Relaxed structures from a DFT study of these cases:
- Cu on Si's site in RhSi (Pnma)
- Cu on Rh's site in RhSi (Pnma)

They can include metastable forms and reference structures, such as a clean host or a free molecule. Learned potentials proposed many of the starting structures, and made any amorphous part.

A periodic cell (CuRh96Si95), relaxed in r2SCAN:
192
Lattice="-11.0899 9.2842 0 11.0899 9.2842 0 0 -9.2842 -12.7443" pbc="T T T"
Si 1.751 -6.983 -12.378
Si -3.777 -3.883 -12.37
Si 1.741 -3.874 -12.375
Si 7.335 -0.879 -12.43
Si -9.341 -0.796 -12.403
Si -3.777 -0.759 -12.37
Si 1.741 -0.768 -12.375
Si 1.751 2.341 -12.378
Si 7.306 2.272 -12.377
Si -3.784 2.37 -12.377
Si 1.749 5.438 -12.403
Si -3.755 5.521 -12.43
Rh 0.009 -5.456 -11.456
Rh -5.504 -2.321 -11.461
Rh 0.007 -2.321 -11.46
Rh 5.561 0.735 -11.453
Rh -5.526 0.794 -11.457
Rh 0.009 0.814 -11.456
Rh 5.564 3.849 -11.457
Rh -5.529 3.907 -11.453
Rh 0.015 3.928 -11.456
Rh 0.015 9.999 -11.456
Rh 5.54 -2.321 -11.442
Rh 0.08 6.963 -11.388
Rh -2.759 -5.461 -10.855
Rh -2.751 -2.321 -10.853
Rh 8.327 0.689 -10.86
Rh -8.299 0.752 -10.856
Rh -2.759 0.819 -10.855
Rh 2.791 3.89 -10.856
Rh -2.763 3.953 -10.86
Rh 2.78 -5.421 -10.85
Rh 2.77 -2.321 -10.844
Rh 2.78 0.779 -10.85
Rh 2.835 6.963 -10.848
Rh -2.797 6.963 -10.705
Si -1.02 -3.884 -9.941
Si -6.547 -0.772 -9.932
Si -1.02 -0.758 -9.941
Si 4.511 -0.779 -9.91
Si -6.565 2.333 -9.937
Si 4.525 2.309 -9.937
Si 10.066 2.277 -9.934
Si -1.024 2.365 -9.934
Si -6.579 5.421 -9.91
Si 4.543 5.414 -9.932
Si -1.034 5.454 -9.898
Si -1.034 8.472 -9.898
Si 1.009 -5.429 -9.2
Si -4.514 -2.321 -9.199
Si 1.005 -2.321 -9.198
Si -4.523 0.784 -9.203
Si 1.009 0.787 -9.2
Si 6.558 0.76 -9.203
Si -4.532 3.882 -9.203
Si 1.021 3.886 -9.199
Si 6.566 3.858 -9.203
Si 1.051 6.963 -9.19
Si 1.021 10.04 -9.199
Si -4.554 6.963 -9.15
Rh -2.782 -0.756 -8.284
Rh 2.75 -0.771 -8.264
Rh -8.333 2.318 -8.276
Rh -2.791 2.343 -8.279
Rh 2.757 2.324 -8.276
Rh 8.299 2.299 -8.279
Rh -8.34 5.413 -8.264
Rh 2.769 5.411 -8.268
Rh 8.308 5.398 -8.284
Rh 2.769 8.515 -8.268
Rh -2.793 5.389 -8.227
Rh -2.793 8.538 -8.227
Rh -0.016 -3.879 -7.673
Rh -5.553 -0.768 -7.672
Rh -0.016 -0.764 -7.673
Rh -5.563 2.324 -7.67
Rh -0.015 2.34 -7.667
Rh 5.527 2.318 -7.67
Rh -0.01 5.427 -7.653
Rh 5.537 5.41 -7.672
Rh -0.01 8.499 -7.653
Rh -0.015 11.586 -7.667
Rh 5.521 -0.761 -7.646
Rh -5.569 5.404 -7.646
Si -1.755 -2.321 -6.759
Si -1.75 0.786 -6.751
Si 9.34 3.856 -6.751
Si 3.786 0.777 -6.736
Si -7.304 3.865 -6.736
Si -1.748 3.866 -6.72
Si 3.793 3.866 -6.737
Si -7.305 6.963 -6.73
Si -1.762 6.963 -6.723
Si 3.794 6.963 -6.739
Si -1.748 10.06 -6.72
Si 3.793 10.06 -6.737
Si -3.787 -0.77 -6.024
Si 1.747 -0.777 -6.007
Si -3.801 2.326 -6.02
Si 1.753 2.323 -6.014
Si 7.289 2.316 -6.02
Si -9.343 5.419 -6.007
Si -3.794 5.411 -5.987
Si 1.756 5.417 -6.006
Si 7.302 5.412 -6.024
Si -3.794 8.515 -5.987
Si 1.756 8.509 -6.006
Si 1.753 11.604 -6.014
Rh 0.009 -2.321 -5.097
Rh 0.018 0.779 -5.093
Rh -5.531 3.86 -5.078
Rh 0.016 3.865 -5.075
Rh 5.556 3.876 -5.085
Rh -5.533 6.963 -5.075
Rh 0.009 6.963 -5.072
Rh 5.556 6.963 -5.09
Rh -5.531 10.066 -5.078
Rh 0.016 10.061 -5.075
Rh 5.556 10.05 -5.085
Rh 0.018 13.147 -5.093
Rh -2.758 0.793 -4.509
Rh 2.792 0.775 -4.481
Rh -2.757 3.848 -4.465
Rh 8.332 3.849 -4.509
Rh -8.297 3.867 -4.481
Rh 2.785 3.866 -4.477
Rh -8.308 6.963 -4.473
Rh -2.763 6.963 -4.458
Rh 2.78 6.963 -4.474
Rh 8.33 6.963 -4.505
Rh -2.757 10.078 -4.465
Rh 2.785 10.06 -4.477
Si -1.02 -0.783 -3.561
Si -1.02 14.709 -3.561
Si -1.02 2.313 -3.546
Si 4.527 2.328 -3.547
Si -6.554 5.415 -3.546
Si -1.02 5.412 -3.545
Si 4.517 5.423 -3.55
Si -6.554 8.511 -3.546
Si -1.02 8.514 -3.545
Si 4.517 8.503 -3.55
Si -1.02 11.613 -3.546
Si 4.527 11.598 -3.547
Si 1.038 0.779 -2.841
Si -4.523 3.847 -2.813
Si 1.019 3.861 -2.817
Si 6.562 3.884 -2.836
Si -10.092 6.963 -2.798
Si -4.52 6.963 -2.804
Si 1.008 6.963 -2.81
Si 6.579 6.963 -2.835
Si 6.562 10.042 -2.836
Si -4.523 10.079 -2.813
Si 1.019 10.066 -2.817
Si 1.038 13.148 -2.841
Rh 8.252 8.553 -1.989
Rh -2.838 14.657 -1.989
Rh -2.786 2.287 -1.889
Rh 2.761 2.32 -1.895
Rh -2.781 5.392 -1.89
Rh 2.746 5.416 -1.895
Rh -8.313 8.504 -1.899
Rh -2.781 8.534 -1.89
Rh 2.746 8.51 -1.895
Rh -2.786 11.64 -1.889
Rh 2.761 11.606 -1.895
Rh 2.777 14.706 -1.899
Rh -0.005 -0.694 -1.336
Rh -0.017 2.303 -1.291
Rh -5.543 5.401 -1.287
Rh -0.018 5.395 -1.286
Rh 5.51 5.432 -1.291
Rh -5.543 8.526 -1.287
Rh -0.018 8.532 -1.286
Rh 5.51 8.494 -1.291
Rh -5.559 11.635 -1.287
Rh -0.017 11.623 -1.291
Rh 5.531 11.576 -1.287
Rh -0.005 14.62 -1.336
Si -1.759 3.839 -0.363
Si 3.787 3.876 -0.359
Si -7.275 6.963 -0.367
Si -1.759 6.963 -0.372
Si 3.777 6.963 -0.355
Si 9.334 9.972 -0.366
Si -7.291 10.055 -0.368
Si -1.759 10.088 -0.363
Si 3.787 10.05 -0.359
Si -1.756 13.239 -0.366
Si 3.799 13.155 -0.368
Cu -1.807 16.247 -0.303

A periodic cell (CuRh95Si96), relaxed in r2SCAN:
192
Lattice="-11.0899 9.2842 0 11.0899 9.2842 0 0 -9.2842 -12.7443" pbc="T T T"
Si 1.752 -6.964 -12.379
Si -3.794 -3.868 -12.37
Si 1.756 -3.869 -12.378
Si -9.338 -0.773 -12.381
Si -3.794 -0.774 -12.37
Si 1.756 -0.774 -12.378
Si 7.3 -0.776 -12.391
Si -3.791 2.322 -12.383
Si 1.752 2.322 -12.379
Si 7.299 2.32 -12.383
Si -3.79 5.418 -12.391
Si 1.751 5.415 -12.381
Rh 5.556 -2.321 -11.462
Rh -5.533 0.78 -11.451
Rh 5.556 0.771 -11.456
Rh -5.534 3.872 -11.456
Rh 0.01 3.867 -11.459
Rh 5.557 3.863 -11.451
Rh 0.011 6.963 -11.465
Rh 0.01 10.059 -11.459
Rh 0.01 -5.415 -11.449
Rh -5.532 -2.321 -11.448
Rh 0.01 -2.321 -11.443
Rh 0.01 0.773 -11.449
Rh 8.328 0.767 -10.861
Rh -2.762 3.875 -10.861
Rh -2.76 6.963 -10.864
Rh 2.787 6.963 -10.851
Rh -2.762 -5.422 -10.842
Rh 2.782 -5.418 -10.848
Rh -2.762 -2.321 -10.828
Rh 2.781 -2.321 -10.846
Rh -8.305 0.772 -10.85
Rh -2.762 0.78 -10.842
Rh 2.782 0.776 -10.848
Rh 2.785 3.87 -10.85
Si -1.022 -3.872 -9.917
Si -6.558 -0.77 -9.921
Si -1.022 -0.77 -9.917
Si 4.519 -0.775 -9.926
Si -6.565 2.326 -9.923
Si -1.018 2.327 -9.923
Si 4.525 2.316 -9.923
Si 10.072 2.315 -9.923
Si -6.571 5.417 -9.926
Si -1.016 5.418 -9.929
Si 4.532 5.412 -9.921
Si -1.016 8.509 -9.929
Si 1.017 -5.424 -9.191
Si -4.53 -2.321 -9.18
Si 1.014 -2.321 -9.183
Si -4.528 0.793 -9.192
Si 1.017 0.782 -9.191
Si 6.563 0.762 -9.201
Si 6.562 3.849 -9.192
Si -4.527 3.88 -9.201
Si 1.023 3.876 -9.199
Si -4.527 6.963 -9.206
Si 1.025 6.963 -9.203
Si 1.023 10.05 -9.199
Rh 2.755 -0.771 -8.268
Rh -8.328 2.318 -8.269
Rh -2.783 2.344 -8.268
Rh 2.762 2.324 -8.269
Rh 8.307 2.298 -8.268
Rh -8.335 5.413 -8.268
Rh -2.783 5.424 -8.276
Rh 2.769 5.42 -8.269
Rh -2.783 8.502 -8.276
Rh 2.769 8.507 -8.269
Rh -2.783 -0.75 -8.246
Rh 8.307 5.392 -8.246
Rh -0.013 -3.88 -7.651
Rh -5.549 -0.761 -7.655
Rh -0.013 -0.762 -7.651
Rh 5.528 -0.784 -7.667
Rh -5.556 2.341 -7.66
Rh -0.008 2.342 -7.663
Rh 5.534 2.302 -7.66
Rh -5.562 5.426 -7.667
Rh -0.005 5.426 -7.665
Rh 5.541 5.403 -7.655
Rh -0.005 8.5 -7.665
Rh -0.008 11.585 -7.663
Si -1.739 -2.321 -6.789
Si -1.749 0.798 -6.732
Si 3.785 0.771 -6.735
Si 9.341 3.844 -6.732
Si -7.305 3.872 -6.735
Si -1.746 3.887 -6.736
Si 3.799 3.864 -6.738
Si -7.319 6.963 -6.735
Si -1.746 6.963 -6.736
Si 3.819 6.963 -6.736
Si -1.746 10.04 -6.736
Si 3.799 10.062 -6.738
Si 1.74 -0.764 -5.999
Si -3.796 -0.732 -5.999
Si 1.757 2.333 -6.008
Si 7.299 2.284 -6.009
Si -3.791 2.358 -6.009
Si -9.35 5.407 -5.999
Si -3.799 5.43 -6.018
Si 1.77 5.422 -6.012
Si 7.294 5.374 -5.999
Si -3.799 8.497 -6.018
Si 1.77 8.504 -6.012
Si 1.757 11.593 -6.008
Rh -0.084 -2.321 -5.064
Rh 0.009 0.809 -5.086
Rh 5.562 3.847 -5.077
Rh -5.538 3.889 -5.082
Rh 0.019 3.896 -5.081
Rh -5.552 6.963 -5.082
Rh 0.03 6.963 -5.082
Rh 5.651 6.963 -5.088
Rh -5.538 10.037 -5.082
Rh 0.019 10.03 -5.081
Rh 5.562 10.079 -5.077
Rh 0.009 13.118 -5.086
Rh -2.761 0.822 -4.481
Rh 2.779 0.778 -4.474
Rh 8.329 3.82 -4.481
Rh -8.311 3.864 -4.474
Rh -2.76 3.909 -4.476
Rh 2.792 3.875 -4.478
Rh -8.349 6.963 -4.476
Rh -2.761 6.963 -4.476
Rh 2.827 6.963 -4.475
Rh -2.76 10.018 -4.476
Rh 2.792 10.051 -4.478
Cu 8.339 6.963 -4.428
Si -1.008 -0.721 -3.557
Si 4.545 5.407 -3.556
Si 4.545 8.52 -3.556
Si -1.008 14.647 -3.557
Si 4.527 2.308 -3.549
Si -1.014 2.354 -3.549
Si -6.578 5.42 -3.547
Si -1.014 5.429 -3.539
Si -6.578 8.506 -3.547
Si -1.014 8.498 -3.539
Si -1.014 11.572 -3.549
Si 4.527 11.618 -3.549
Si 1.018 0.789 -2.819
Si -4.525 3.879 -2.822
Si 1.029 3.879 -2.82
Si 6.571 3.856 -2.821
Si -10.102 6.963 -2.815
Si -4.531 6.963 -2.821
Si 1.039 6.963 -2.823
Si 6.548 6.963 -2.791
Si -4.525 10.047 -2.822
Si 1.029 10.047 -2.82
Si 6.571 10.071 -2.821
Si 1.018 13.138 -2.819
Rh -2.781 2.334 -1.899
Rh 2.762 2.321 -1.896
Rh -2.784 5.428 -1.887
Rh 2.771 5.418 -1.899
Rh -8.339 8.506 -1.898
Rh -2.784 8.498 -1.887
Rh 2.771 8.508 -1.899
Rh 8.306 8.492 -1.948
Rh -2.781 11.592 -1.899
Rh 2.762 11.606 -1.896
Rh -2.784 14.719 -1.948
Rh 2.751 14.705 -1.898
Rh -0.018 -0.759 -1.291
Rh -0.011 2.339 -1.29
Rh -5.561 5.419 -1.285
Rh -0.007 5.424 -1.285
Rh 5.539 5.398 -1.29
Rh -5.561 8.507 -1.285
Rh -0.007 8.502 -1.285
Rh 5.539 8.528 -1.29
Rh -5.555 11.596 -1.291
Rh -0.011 11.588 -1.29
Rh 5.535 11.615 -1.291
Rh -0.018 14.686 -1.291
Si -1.754 3.876 -0.359
Si 3.79 3.863 -0.363
Si -7.301 6.963 -0.363
Si 3.794 6.963 -0.365
Si -7.3 10.054 -0.365
Si -1.754 10.05 -0.359
Si 3.79 10.063 -0.363
Si 9.336 10.06 -0.38
Si -1.753 13.15 -0.38
Si 3.79 13.157 -0.365
Si -1.751 16.247 -0.383
Si -1.753 6.963 -0.349
